Relaxed structures from a DFT study of these cases:
- the Al-N pair (Al on Mo's site and interstitial N) in Mo (Im-3m); 108-site supercell
- Al on Mo's site in Mo (Im-3m); 108-site supercell
- interstitial N in Mo (Im-3m); 108-site supercell

They can include metastable forms, forms that only their symmetry keeps from distorting, and reference structures, such as a clean host or a free molecule. Many lattices were held, and may come from another functional. Learned potentials proposed many of the starting structures, and made any amorphous part.

A supercell with N in place of Mo (107 Mo and 1 N atoms), relaxed in r2SCAN:
108
Lattice="0 -9.4647 -9.4647 9.4647 -9.4647 0 -9.4647 -9.4647 0" pbc="T T T"
Mo -6.31 -18.929 -9.461
Mo 3.155 -18.929 -9.461
Mo -3.131 -25.216 -9.441
Mo -0.024 -25.216 -9.441
Mo -3.131 -22.108 -9.441
Mo -0.024 -22.108 -9.441
N -1.577 -23.662 -7.887
Mo 1.58 -23.662 -7.887
Mo -4.722 -20.518 -7.887
Mo -1.577 -20.504 -7.887
Mo 1.567 -20.518 -7.887
Mo 4.73 -20.505 -7.887
Mo -4.734 -17.354 -7.887
Mo -1.577 -17.363 -7.887
Mo 1.579 -17.354 -7.887
Mo 7.887 -17.355 -7.887
Mo -7.898 -17.341 -7.887
Mo 4.743 -17.341 -7.887
Mo -4.744 -14.197 -7.887
Mo -1.577 -14.197 -7.887
Mo 1.589 -14.197 -7.887
Mo 4.73 -14.197 -7.887
Mo -1.577 -11.031 -7.887
Mo 1.579 -11.04 -7.887
Mo -0.024 -25.216 -6.333
Mo -3.131 -22.108 -6.333
Mo -0.024 -22.108 -6.333
Mo 3.152 -22.082 -6.308
Mo -6.31 -18.929 -6.313
Mo -3.157 -18.932 -6.308
Mo 0.002 -18.932 -6.308
Mo 3.155 -18.929 -6.313
Mo 6.308 -18.926 -6.308
Mo -6.313 -15.777 -6.308
Mo -3.156 -15.776 -6.308
Mo 0.002 -15.776 -6.308
Mo 3.158 -15.777 -6.308
Mo 6.333 -15.751 -6.333
Mo -3.156 -12.618 -6.308
Mo 0.002 -12.618 -6.308
Mo 3.158 -12.618 -6.308
Mo 0.002 -9.462 -6.308
Mo -1.577 -20.518 -4.743
Mo 1.567 -20.517 -4.743
Mo -4.741 -17.36 -4.724
Mo -1.577 -17.354 -4.73
Mo 1.586 -17.36 -4.724
Mo 4.743 -17.342 -4.743
Mo -7.898 -14.197 -4.743
Mo -4.734 -14.197 -4.73
Mo -1.577 -14.197 -4.721
Mo 1.579 -14.197 -4.73
Mo 4.743 -14.197 -4.743
Mo 7.887 -14.197 -4.73
Mo 4.743 -11.052 -4.743
Mo -4.741 -11.034 -4.724
Mo -1.577 -11.04 -4.73
Mo 1.586 -11.034 -4.724
Mo -1.577 -7.877 -4.743
Mo 1.567 -7.877 -4.743
Mo 0.002 -22.082 -3.158
Mo -3.151 -18.929 -3.155
Mo -0.004 -18.929 -3.155
Mo -6.31 -15.771 -3.155
Mo -3.157 -15.777 -3.152
Mo 0.002 -15.777 -3.152
Mo 3.155 -15.771 -3.155
Mo 6.308 -15.777 -3.158
Mo -6.31 -12.623 -3.155
Mo -3.157 -12.618 -3.152
Mo 0.002 -12.618 -3.152
Mo 3.155 -12.623 -3.155
Mo 6.308 -12.618 -3.158
Mo -6.31 -9.465 -3.155
Mo -3.151 -9.465 -3.155
Mo -0.004 -9.465 -3.155
Mo 3.155 -9.465 -3.155
Mo 0.002 -6.312 -3.158
Mo -1.577 -17.341 -1.567
Mo 1.567 -17.342 -1.567
Mo -4.722 -14.197 -1.567
Mo -1.577 -14.197 -1.58
Mo 1.567 -14.197 -1.567
Mo 4.73 -14.197 -1.579
Mo -4.722 -11.052 -1.567
Mo -1.577 -11.053 -1.567
Mo 1.567 -11.052 -1.567
Mo -7.879 -11.034 -1.586
Mo 4.724 -11.034 -1.586
Mo 7.887 -11.04 -1.579
Mo -4.741 -7.896 -1.586
Mo -1.577 -7.889 -1.579
Mo 1.586 -7.896 -1.586
Mo 4.743 -7.877 -1.567
Mo -1.577 -4.732 -1.589
Mo 1.579 -4.732 -1.579
Mo 0.002 -18.926 -0.002
Mo 3.152 -15.777 -0.002
Mo -6.307 -12.618 -0.002
Mo 3.152 -12.618 -0.002
Mo 6.308 -12.618 -0.002
Mo -3.157 -9.468 -0.002
Mo 0.002 -9.468 -0.002
Mo 6.308 -9.462 -0.002
Mo -3.156 -6.311 -0.002
Mo 0.002 -6.311 -0.002
Mo 3.158 -6.312 -0.002
Mo 0.002 -3.153 -0.002

A supercell with N in place of Mo (107 Mo and 1 N atoms), relaxed in r2SCAN:
108
Lattice="0 -9.4647 -9.4647 9.4647 -9.4647 0 -9.4647 -9.4647 0" pbc="T T T"
Mo -6.307 -18.925 -9.463
Mo 3.157 -18.934 -9.463
Mo -3.091 -25.161 -9.387
Mo -3.091 -22.162 -9.387
N -2.938 -23.662 -7.887
Mo 1.549 -23.662 -7.887
Mo -4.734 -20.518 -7.887
Mo -1.541 -20.51 -7.887
Mo 1.582 -20.511 -7.887
Mo 4.733 -20.5 -7.887
Mo -4.731 -17.359 -7.887
Mo -1.584 -17.361 -7.887
Mo 1.568 -17.354 -7.887
Mo -7.882 -17.348 -7.887
Mo 4.731 -17.34 -7.887
Mo 7.924 -17.348 -7.887
Mo -4.743 -14.197 -7.887
Mo -1.601 -14.197 -7.887
Mo 1.511 -14.197 -7.887
Mo 4.493 -14.197 -7.887
Mo -1.584 -11.033 -7.887
Mo 1.568 -11.04 -7.887
Mo -3.091 -22.162 -6.388
Mo 6.374 -15.696 -6.388
Mo 0.012 -22.084 -6.31
Mo -3.155 -18.953 -6.309
Mo -6.307 -18.925 -6.312
Mo 0.002 -18.927 -6.307
Mo 3.157 -18.933 -6.312
Mo 6.31 -18.906 -6.309
Mo -9.452 -15.775 -6.31
Mo -6.301 -15.774 -6.31
Mo -3.157 -15.782 -6.302
Mo -0.011 -15.777 -6.307
Mo 3.136 -15.791 -6.293
Mo -6.301 -12.62 -6.31
Mo -3.157 -12.612 -6.302
Mo -0.011 -12.617 -6.307
Mo 3.136 -12.603 -6.293
Mo 0.002 -9.468 -6.307
Mo -1.576 -20.517 -4.742
Mo 1.571 -20.518 -4.744
Mo -4.739 -17.358 -4.726
Mo -1.585 -17.358 -4.727
Mo 1.577 -17.364 -4.72
Mo 4.744 -17.342 -4.742
Mo -7.882 -14.197 -4.736
Mo -4.731 -14.197 -4.725
Mo -1.584 -14.197 -4.723
Mo 1.568 -14.197 -4.73
Mo 4.731 -14.197 -4.744
Mo 7.924 -14.197 -4.736
Mo 4.744 -11.052 -4.742
Mo -4.739 -11.036 -4.726
Mo -1.585 -11.036 -4.727
Mo 1.577 -11.03 -4.72
Mo -1.576 -7.877 -4.742
Mo 1.571 -7.876 -4.744
Mo -3.145 -18.929 -3.155
Mo 0.006 -18.929 -3.155
Mo -6.307 -15.772 -3.159
Mo 0.002 -15.777 -3.158
Mo 3.157 -15.772 -3.151
Mo 6.31 -15.775 -3.178
Mo -6.307 -12.622 -3.159
Mo 0.002 -12.617 -3.158
Mo 3.157 -12.622 -3.151
Mo 6.31 -12.619 -3.178
Mo -6.302 -9.465 -3.155
Mo -3.145 -9.465 -3.155
Mo 0.006 -9.465 -3.155
Mo 3.163 -9.465 -3.155
Mo 0.002 -6.312 -3.152
Mo 0.002 -3.152 -3.152
Mo -3.155 -15.775 -3.132
Mo -3.155 -12.619 -3.132
Mo -1.576 -17.342 -1.568
Mo 1.571 -17.34 -1.566
Mo -4.734 -14.197 -1.566
Mo -1.541 -14.197 -1.574
Mo 1.582 -14.197 -1.574
Mo 4.733 -14.197 -1.585
Mo -4.721 -11.052 -1.568
Mo -1.576 -11.052 -1.568
Mo 1.571 -11.054 -1.566
Mo -7.887 -11.03 -1.59
Mo 4.726 -11.036 -1.584
Mo 7.88 -11.036 -1.583
Mo -4.739 -7.894 -1.584
Mo -1.585 -7.893 -1.583
Mo 1.577 -7.899 -1.59
Mo 4.744 -7.878 -1.568
Mo -1.584 -4.732 -1.587
Mo 1.568 -4.732 -1.579
Mo 0.012 -15.775 0
Mo -6.328 -12.603 -0.017
Mo 0.012 -12.62 0
Mo 3.164 -12.62 0.001
Mo 6.308 -12.612 -0.008
Mo -3.155 -9.488 -0.001
Mo 0.002 -9.462 -0.002
Mo 6.31 -9.442 -0.001
Mo -6.301 -6.309 0.001
Mo -3.157 -6.317 -0.008
Mo -0.011 -6.312 -0.002
Mo 3.136 -6.326 -0.017
Mo -0.011 -3.153 -0.002
Mo 0.002 -0.003 -0.002

A supercell with interstitial N (108 Mo and 1 N atoms), relaxed in r2SCAN:
109
Lattice="0 -9.4647 -9.4647 9.4647 -9.4647 0 -9.4647 -9.4647 0" pbc="T T T"
Mo -3.153 -18.927 -9.457
Mo 0.006 -18.929 -9.453
Mo 3.16 -18.926 -9.459
Mo -3.153 -15.777 -9.457
Mo 0.006 -15.775 -9.453
Mo 3.16 -15.778 -9.459
Mo 7.926 -17.352 -8.079
Mo 1.573 -23.668 -7.884
Mo -1.571 -23.645 -7.905
Mo -4.739 -20.495 -7.887
Mo -1.58 -20.499 -7.885
Mo 1.574 -20.512 -7.886
Mo 4.711 -20.544 -7.904
Mo -7.891 -17.352 -7.896
Mo -4.734 -17.352 -7.887
Mo -1.577 -17.352 -7.877
Mo 1.581 -17.352 -7.88
Mo 4.71 -17.352 -7.908
Mo -4.739 -14.209 -7.887
Mo -1.58 -14.205 -7.885
Mo 1.574 -14.192 -7.886
Mo 4.711 -14.16 -7.904
Mo -1.571 -11.058 -7.905
Mo 1.573 -11.036 -7.884
Mo 0 -22.076 -6.31
Mo -3.157 -22.037 -6.31
Mo -6.313 -18.922 -6.31
Mo -3.155 -18.919 -6.31
Mo 0.001 -18.929 -6.31
Mo 3.159 -18.938 -6.31
N 7.099 -17.352 -6.31
Mo -9.442 -15.754 -6.31
Mo -6.313 -15.782 -6.31
Mo -3.155 -15.785 -6.31
Mo 0.001 -15.774 -6.31
Mo 3.159 -15.766 -6.31
Mo 6.271 -15.583 -6.31
Mo -3.157 -12.667 -6.31
Mo -6.315 -12.634 -6.31
Mo 0 -12.628 -6.31
Mo 3.15 -12.606 -6.31
Mo -3.194 -9.656 -6.31
Mo 0.022 -9.485 -6.31
Mo -1.58 -20.499 -4.735
Mo 1.574 -20.512 -4.734
Mo -4.734 -17.352 -4.732
Mo -1.577 -17.352 -4.743
Mo 1.581 -17.352 -4.74
Mo 4.71 -17.352 -4.712
Mo -7.892 -14.203 -4.736
Mo -4.739 -14.209 -4.732
Mo -1.58 -14.205 -4.735
Mo 1.574 -14.192 -4.734
Mo 4.711 -14.16 -4.716
Mo 7.893 -14.181 -4.715
Mo -4.754 -11.079 -4.716
Mo -1.571 -11.058 -4.715
Mo 1.573 -11.036 -4.736
Mo 4.726 -11.031 -4.732
Mo 1.574 -7.887 -4.724
Mo -1.538 -7.887 -4.541
Mo -3.153 -18.927 -3.163
Mo 0.006 -18.929 -3.166
Mo 3.16 -18.926 -3.161
Mo -3.153 -15.777 -3.163
Mo 0.006 -15.775 -3.166
Mo 3.16 -15.778 -3.161
Mo -9.462 -12.615 -3.154
Mo -3.154 -12.629 -3.153
Mo 0.002 -12.625 -3.154
Mo 6.311 -12.611 -3.153
Mo 6.304 -15.757 -3.139
Mo -6.315 -12.623 -3.15
Mo 3.149 -12.616 -3.15
Mo -3.161 -9.482 -3.139
Mo 0.022 -9.481 -3.118
Mo 3.158 -9.463 -3.149
Mo 0.022 -6.294 -3.118
Mo 3.158 -6.311 -3.149
Mo -1.576 -17.352 -1.625
Mo 1.582 -17.352 -1.591
Mo -4.735 -14.196 -1.582
Mo -1.578 -14.195 -1.586
Mo 1.583 -14.192 -1.581
Mo 4.73 -14.196 -1.572
Mo -7.882 -11.047 -1.581
Mo -4.735 -11.043 -1.572
Mo -1.578 -11.044 -1.568
Mo 1.583 -11.047 -1.574
Mo 4.73 -11.043 -1.582
Mo 7.886 -11.044 -1.586
Mo -4.732 -7.887 -1.569
Mo 1.582 -7.887 -1.563
Mo 4.733 -7.887 -1.586
Mo -1.578 -4.731 -1.568
Mo 1.583 -4.727 -1.574
Mo -1.576 -7.887 -1.53
Mo -3.161 -15.757 -0.016
Mo 0.022 -15.758 -0.037
Mo -6.315 -12.616 -0.005
Mo -3.154 -12.611 -0.002
Mo 0.002 -12.615 -0.001
Mo 3.149 -12.623 -0.005
Mo -9.443 -9.481 -0.037
Mo -6.307 -9.463 -0.005
Mo 6.304 -9.482 -0.016
Mo -6.307 -6.311 -0.005
Mo -3.154 -3.164 -0.002
Mo 0.002 -3.16 -0.001

A supercell with Al in place of Mo and interstitial N (1 Al, 107 Mo and 1 N atoms), relaxed in r2SCAN:
109
Lattice="0 -9.4647 -9.4647 9.4647 -9.4647 0 -9.4647 -9.4647 0" pbc="T T T"
Mo -3.125 -25.213 -9.435
Mo -0.03 -25.213 -9.435
N -1.577 -25.13 -7.887
Mo 1.571 -23.631 -7.887
Al -1.577 -23.301 -7.887
Mo -4.743 -20.487 -7.887
Mo -1.577 -20.494 -7.887
Mo 1.588 -20.487 -7.887
Mo 4.729 -20.525 -7.887
Mo 7.887 -17.621 -7.887
Mo -7.888 -17.369 -7.887
Mo -1.577 -17.358 -7.887
Mo 4.733 -17.369 -7.887
Mo -4.738 -17.349 -7.887
Mo 1.583 -17.349 -7.887
Mo -4.743 -14.207 -7.887
Mo -1.577 -14.227 -7.887
Mo 1.588 -14.207 -7.887
Mo 4.739 -14.166 -7.887
Mo -1.577 -11.132 -7.887
Mo 1.58 -11.061 -7.887
Mo -0.03 -25.213 -6.34
Mo 0.038 -22.032 -6.272
Mo -6.309 -18.925 -6.31
Mo -3.157 -18.909 -6.307
Mo 0.002 -18.909 -6.307
Mo 3.154 -18.925 -6.31
Mo -6.325 -15.771 -6.31
Mo -3.16 -15.773 -6.305
Mo 0.005 -15.773 -6.305
Mo 3.17 -15.771 -6.31
Mo 6.34 -15.749 -6.34
Mo -6.303 -12.617 -6.307
Mo -3.156 -12.637 -6.308
Mo 0.002 -12.637 -6.308
Mo 3.148 -12.617 -6.307
Mo 6.272 -12.567 -6.272
Mo -3.171 -9.498 -6.294
Mo 0.016 -9.498 -6.294
Mo -1.577 -20.487 -4.722
Mo 1.581 -20.502 -4.729
Mo -4.74 -17.354 -4.725
Mo 1.585 -17.354 -4.725
Mo -1.577 -17.349 -4.726
Mo 4.741 -17.341 -4.741
Mo -7.889 -14.2 -4.734
Mo -4.737 -14.204 -4.728
Mo -1.577 -14.207 -4.721
Mo 1.582 -14.204 -4.728
Mo 4.734 -14.2 -4.734
Mo 7.887 -14.166 -4.739
Mo -1.577 -11.061 -4.729
Mo -4.741 -11.045 -4.724
Mo 1.586 -11.045 -4.724
Mo 4.729 -11.037 -4.729
Mo -1.577 -7.904 -4.733
Mo 1.569 -7.876 -4.741
Mo -3.155 -18.925 -3.156
Mo 0 -18.925 -3.156
Mo 3.155 -18.92 -3.155
Mo -6.31 -15.767 -3.155
Mo 3.155 -15.767 -3.155
Mo 6.31 -15.771 -3.17
Mo -6.31 -12.614 -3.155
Mo -3.158 -12.617 -3.162
Mo 0.003 -12.617 -3.162
Mo 3.155 -12.614 -3.155
Mo -3.155 -9.46 -3.154
Mo 0 -9.46 -3.154
Mo 3.155 -9.456 -3.155
Mo 0 -6.306 -3.17
Mo -3.155 -15.771 -3.139
Mo 0 -15.771 -3.139
Mo 6.307 -12.617 -3.148
Mo 0.003 -3.152 -3.148
Mo -1.577 -17.369 -1.577
Mo 1.569 -17.341 -1.569
Mo -4.73 -14.2 -1.576
Mo -1.577 -14.166 -1.571
Mo 1.576 -14.2 -1.576
Mo 4.728 -14.204 -1.582
Mo 7.887 -11.061 -1.58
Mo -7.879 -11.045 -1.586
Mo -4.736 -11.037 -1.581
Mo -1.577 -11.022 -1.588
Mo 1.581 -11.037 -1.581
Mo 4.724 -11.045 -1.586
Mo -4.74 -7.889 -1.585
Mo -1.577 -7.884 -1.583
Mo 1.585 -7.889 -1.585
Mo 4.741 -7.876 -1.569
Mo -1.577 -4.742 -1.588
Mo 1.582 -4.739 -1.582
Mo 3.139 -15.771 0
Mo -3.193 -12.567 -0.038
Mo 0.038 -12.567 -0.038
Mo 3.162 -12.617 -0.003
Mo -6.309 -9.46 0
Mo 3.154 -9.46 0
Mo 6.294 -9.498 -0.016
Mo -3.157 -9.444 -0.002
Mo 0.002 -9.444 -0.002
Mo -3.16 -6.308 -0.005
Mo 0.005 -6.308 -0.005
Mo 3.17 -6.306 0
Mo -3.156 -3.172 -0.002
Mo 0.002 -3.172 -0.002
Mo 3.148 -3.152 -0.003
Mo 0.016 -0.033 -0.016

A supercell with Al in place of Mo and interstitial N (1 Al, 107 Mo and 1 N atoms), relaxed in r2SCAN:
109
Lattice="0 -9.4647 -9.4647 9.4647 -9.4647 0 -9.4647 -9.4647 0" pbc="T T T"
Mo 3.154 -22.081 -9.459
Mo -6.316 -18.935 -9.455
Mo -3.156 -18.936 -9.456
Mo 0.003 -18.93 -9.459
Mo -6.317 -15.776 -9.456
Mo 0.008 -15.774 -9.456
Mo -3.155 -12.611 -9.456
Mo 0.005 -12.615 -9.458
Mo 3.155 -12.622 -9.46
Mo -0.003 -9.464 -9.46
Mo -3.155 -15.774 -9.434
Mo 1.531 -23.661 -7.887
Al -1.564 -23.648 -7.887
Mo -1.576 -20.553 -7.887
Mo -4.73 -20.525 -7.887
Mo 1.582 -20.503 -7.887
Mo 4.731 -20.49 -7.887
Mo -4.74 -17.36 -7.887
Mo -1.571 -17.369 -7.887
Mo 1.595 -17.353 -7.887
Mo -7.906 -17.349 -7.887
Mo 4.75 -17.334 -7.887
Mo 7.86 -17.301 -7.887
N 6.228 -15.857 -7.887
Mo -4.749 -14.191 -7.887
Mo -1.573 -14.192 -7.887
Mo 1.6 -14.198 -7.887
Mo 4.784 -14.225 -7.887
Mo -1.578 -11.02 -7.887
Mo 1.579 -11.041 -7.887
Mo 0.019 -22.066 -6.287
Mo 3.154 -22.081 -6.315
Mo -3.156 -18.936 -6.319
Mo 0.003 -18.93 -6.315
Mo 3.15 -18.934 -6.31
Mo -6.317 -15.776 -6.319
Mo -3.155 -15.774 -6.34
Mo 0.008 -15.774 -6.319
Mo 3.147 -15.773 -6.282
Mo -3.155 -12.611 -6.319
Mo 0.005 -12.615 -6.316
Mo 3.155 -12.622 -6.314
Mo 6.297 -12.612 -6.278
Mo -3.153 -9.472 -6.282
Mo -0.003 -9.464 -6.314
Mo 3.149 -9.471 -6.319
Mo 0.008 -6.323 -6.278
Mo 6.306 -15.779 -5.968
Mo -4.741 -17.36 -4.755
Mo -1.574 -17.356 -4.757
Mo -4.737 -14.194 -4.757
Mo -1.573 -14.193 -4.752
Mo -1.573 -20.501 -4.729
Mo 1.574 -20.51 -4.735
Mo 1.577 -17.359 -4.73
Mo 4.716 -17.368 -4.69
Mo -7.882 -14.193 -4.729
Mo 1.577 -14.193 -4.735
Mo 4.711 -14.177 -4.681
Mo 7.907 -14.177 -4.702
Mo -4.739 -11.042 -4.73
Mo -1.574 -11.043 -4.735
Mo 1.582 -11.037 -4.729
Mo 4.735 -11.042 -4.737
Mo -1.557 -7.908 -4.681
Mo 1.578 -7.884 -4.737
Mo -3.156 -15.776 -3.266
Mo -3.151 -18.938 -3.178
Mo 0.005 -18.937 -3.163
Mo -6.319 -15.771 -3.178
Mo 0.004 -15.775 -3.178
Mo -6.318 -12.615 -3.163
Mo -3.155 -12.616 -3.178
Mo 0.002 -12.617 -3.164
Mo 3.148 -9.472 -3.165
Mo 3.146 -15.771 -3.132
Mo 3.147 -12.615 -3.147
Mo 6.309 -12.616 -3.131
Mo -6.317 -9.472 -3.145
Mo -3.151 -9.474 -3.132
Mo 0.005 -9.473 -3.147
Mo 0.004 -6.31 -3.131
Mo 0.002 -3.152 -3.146
Mo -3.156 -6.311 -3.044
Mo -1.557 -17.373 -1.629
Mo 1.578 -17.349 -1.573
Mo -4.753 -14.177 -1.629
Mo -1.557 -14.177 -1.608
Mo 1.583 -14.193 -1.581
Mo 4.728 -14.194 -1.553
Mo -7.882 -11.037 -1.581
Mo -4.729 -11.042 -1.573
Mo -1.573 -11.037 -1.581
Mo 1.574 -11.046 -1.574
Mo 4.726 -11.042 -1.58
Mo 7.891 -11.043 -1.575
Mo -4.741 -7.895 -1.555
Mo -1.574 -7.892 -1.553
Mo 1.577 -7.894 -1.58
Mo 4.716 -7.903 -1.62
Mo -1.573 -4.728 -1.558
Mo 1.577 -4.728 -1.575
Mo -3.159 -15.779 -0.341
Mo 0.008 -15.788 -0.032
Mo -3.168 -12.612 -0.032
Mo 0.019 -12.601 -0.023
Mo 3.15 -9.47 0
Mo 6.311 -9.472 -0.028
Mo 3.147 -6.308 -0.028

A supercell with Al in place of Mo and interstitial N (1 Al, 107 Mo and 1 N atoms), relaxed in r2SCAN:
109
Lattice="0 -9.4647 -9.4647 9.4647 -9.4647 0 -9.4647 -9.4647 0" pbc="T T T"
Mo -6.307 -18.933 -9.461
Mo 3.152 -18.933 -9.461
Mo -6.31 -15.771 -9.461
Mo 3.155 -15.771 -9.461
Mo -3.157 -12.623 -9.462
Mo 0.003 -12.623 -9.462
Mo -3.159 -18.934 -9.437
Mo 0.004 -18.934 -9.437
Mo -3.16 -15.77 -9.438
Mo 0.005 -15.77 -9.438
Mo 7.887 -17.326 -8.255
Al -1.577 -23.65 -7.905
Mo 1.531 -23.665 -7.884
Mo -1.577 -20.557 -7.878
Mo -4.742 -20.51 -7.883
Mo 1.587 -20.51 -7.883
Mo 4.738 -20.503 -7.884
Mo -7.884 -17.354 -7.916
Mo -4.742 -17.353 -7.879
Mo -1.577 -17.362 -7.857
Mo 1.587 -17.353 -7.879
Mo 4.729 -17.354 -7.916
Mo -4.751 -14.191 -7.88
Mo -1.577 -14.186 -7.878
Mo 1.596 -14.191 -7.88
Mo 4.779 -14.2 -7.884
Mo -1.577 -11.037 -7.913
Mo 1.572 -11.038 -7.884
Mo 0.015 -22.086 -6.288
Mo -3.162 -18.936 -6.311
Mo 0.007 -18.936 -6.311
Mo 3.172 -18.926 -6.313
N 7.887 -17.339 -6.317
Mo -6.332 -15.774 -6.31
Mo -3.163 -15.768 -6.311
Mo 0.008 -15.768 -6.311
Mo 3.177 -15.774 -6.31
Mo 6.333 -15.825 -6.293
Mo -6.308 -12.62 -6.31
Mo -3.152 -12.602 -6.31
Mo -0.003 -12.602 -6.31
Mo 3.153 -12.62 -6.31
Mo 6.295 -12.622 -6.288
Mo 3.138 -9.461 -6.313
Mo -3.126 -9.434 -6.31
Mo -0.029 -9.434 -6.31
Mo -0.023 -6.361 -6.293
Mo -1.577 -17.351 -4.767
Mo -1.577 -20.512 -4.737
Mo 1.58 -20.514 -4.742
Mo -4.745 -17.354 -4.74
Mo 1.59 -17.354 -4.74
Mo 4.736 -17.345 -4.712
Mo -7.89 -14.197 -4.73
Mo -4.74 -14.19 -4.74
Mo -1.577 -14.188 -4.731
Mo 1.585 -14.19 -4.74
Mo 4.735 -14.197 -4.73
Mo 7.887 -14.187 -4.734
Mo -4.731 -11.033 -4.734
Mo -1.577 -11.043 -4.71
Mo 1.576 -11.033 -4.734
Mo 4.729 -11.049 -4.742
Mo 1.574 -7.88 -4.712
Mo -1.577 -7.883 -4.379
Mo -3.157 -18.935 -3.183
Mo 0.002 -18.935 -3.183
Mo -6.309 -15.767 -3.157
Mo -3.158 -15.769 -3.184
Mo 0.003 -15.769 -3.184
Mo 3.154 -15.767 -3.157
Mo -6.309 -12.622 -3.153
Mo -3.158 -12.623 -3.161
Mo 0.004 -12.623 -3.161
Mo 3.154 -12.622 -3.153
Mo 6.306 -12.618 -3.151
Mo -6.311 -9.468 -3.157
Mo 3.156 -9.468 -3.157
Mo 0.004 -3.153 -3.151
Mo -3.173 -9.488 -3.1
Mo 0.018 -9.488 -3.1
Mo -3.175 -6.288 -3.101
Mo 0.02 -6.288 -3.101
Mo -1.577 -17.356 -1.703
Mo 1.582 -17.349 -1.601
Mo -4.743 -14.189 -1.591
Mo -1.577 -14.189 -1.563
Mo 1.588 -14.189 -1.591
Mo 4.724 -14.189 -1.566
Mo -4.737 -11.052 -1.567
Mo 1.582 -11.052 -1.567
Mo 7.887 -11.051 -1.599
Mo -7.875 -11.046 -1.589
Mo -1.577 -11.047 -1.558
Mo 4.721 -11.046 -1.589
Mo -4.741 -7.891 -1.558
Mo 1.586 -7.891 -1.558
Mo 4.728 -7.885 -1.601
Mo -1.577 -4.726 -1.561
Mo 1.586 -4.724 -1.566
Mo -1.577 -7.888 -1.459
Mo 0.02 -18.954 -0.053
Mo -3.188 -15.769 -0.07
Mo 0.033 -15.769 -0.07
Mo 6.29 -9.49 -0.053
Mo -3.175 -12.607 -0.017
Mo 0.02 -12.607 -0.017
Mo 3.158 -12.621 0
Mo 3.152 -3.156 0

A supercell with Al in place of Mo and interstitial N (1 Al, 107 Mo and 1 N atoms), relaxed in r2SCAN:
109
Lattice="0 -9.4647 -9.4647 9.4647 -9.4647 0 -9.4647 -9.4647 0" pbc="T T T"
Mo -6.31 -18.929 -9.463
Mo 3.155 -18.929 -9.463
Mo -3.173 -15.792 -9.419
Mo 0.018 -15.792 -9.419
Mo -3.173 -12.602 -9.419
Mo 0.018 -12.602 -9.419
Al -1.577 -23.662 -7.971
Mo 1.562 -23.662 -7.915
Mo -4.745 -20.494 -7.895
Mo -1.577 -20.522 -7.915
Mo 1.591 -20.494 -7.895
Mo 4.725 -20.5 -7.879
Mo -7.874 -17.365 -7.895
Mo -4.739 -17.359 -7.879
Mo -1.577 -17.364 -7.863
Mo 1.584 -17.359 -7.879
Mo 4.719 -17.365 -7.895
Mo 7.887 -17.337 -7.915
Mo -4.744 -14.197 -7.863
Mo 1.589 -14.197 -7.863
Mo 4.747 -14.197 -7.915
Mo -1.577 -11.03 -7.863
Mo 1.584 -11.035 -7.879
Mo -1.577 -14.197 -7.773
Mo -3.19 -22.049 -6.361
Mo 0.035 -22.049 -6.361
Mo -9.429 -15.81 -6.361
Mo 6.275 -15.81 -6.361
Mo -6.31 -18.929 -6.315
Mo -3.158 -18.924 -6.31
Mo 0.004 -18.924 -6.31
Mo 3.155 -18.929 -6.315
Mo -6.304 -15.778 -6.31
Mo -3.157 -15.777 -6.287
Mo 0.003 -15.777 -6.287
Mo 3.149 -15.778 -6.31
Mo -6.304 -12.616 -6.31
Mo -3.157 -12.617 -6.287
Mo 0.003 -12.617 -6.287
Mo 3.149 -12.616 -6.31
Mo -3.158 -9.47 -6.31
Mo 0.004 -9.47 -6.31
Mo 7.887 -14.197 -5.147
Mo -1.577 -20.497 -4.757
Mo -7.878 -14.197 -4.757
Mo 4.723 -14.197 -4.757
Mo -1.577 -7.897 -4.757
Mo 1.57 -20.514 -4.732
Mo -4.742 -17.361 -4.72
Mo -1.577 -17.359 -4.72
Mo 1.587 -17.361 -4.72
Mo 4.74 -17.344 -4.732
Mo -4.739 -14.197 -4.72
Mo -1.577 -14.197 -4.682
Mo 1.584 -14.197 -4.72
Mo -4.742 -11.033 -4.72
Mo -1.577 -11.035 -4.72
Mo 1.587 -11.033 -4.72
Mo 4.74 -11.05 -4.732
Mo 1.57 -7.88 -4.732
Mo -0.005 -18.945 -3.155
Mo 3.155 -18.929 -3.157
Mo -3.16 -15.78 -3.153
Mo 0.005 -15.78 -3.153
Mo 3.171 -15.769 -3.155
Mo 6.341 -15.743 -3.164
N 7.887 -14.197 -3.208
Mo 6.341 -12.651 -3.164
Mo 9.433 -12.651 -3.164
Mo -6.325 -12.625 -3.155
Mo -3.16 -12.615 -3.153
Mo 0.005 -12.615 -3.153
Mo 3.171 -12.625 -3.155
Mo 3.155 -9.465 -3.157
Mo 6.315 -9.48 -3.155
Mo -3.15 -9.449 -3.155
Mo -0.005 -9.449 -3.155
Mo -0.031 -6.278 -3.164
Mo 3.139 -6.304 -3.155
Mo -1.577 -17.365 -1.586
Mo 1.58 -17.355 -1.578
Mo -4.745 -14.197 -1.586
Mo 1.591 -14.197 -1.586
Mo 4.731 -14.197 -1.553
Mo -7.888 -11.043 -1.587
Mo -4.735 -11.04 -1.578
Mo -1.577 -11.029 -1.586
Mo 1.58 -11.04 -1.578
Mo 4.734 -11.043 -1.587
Mo 7.887 -11.041 -1.553
Mo -4.731 -7.886 -1.587
Mo -1.577 -7.888 -1.553
Mo 1.576 -7.886 -1.587
Mo 4.73 -7.89 -1.578
Mo 1.578 -4.732 -1.553
Mo -1.577 -14.197 -1.537
Mo -1.577 -4.732 -1.251
Mo 0.025 -15.799 -0.037
Mo -6.312 -12.617 -0.002
Mo -3.18 -12.595 -0.037
Mo 0.025 -12.595 -0.037
Mo 3.157 -12.617 -0.002
Mo -9.462 -9.467 -0.002
Mo -3.158 -9.463 -0.002
Mo 0.003 -9.463 -0.002
Mo 6.307 -9.467 -0.002
Mo -6.308 -6.313 -0.002
Mo 3.153 -6.313 -0.002
Mo 6.285 -6.335 -0.037
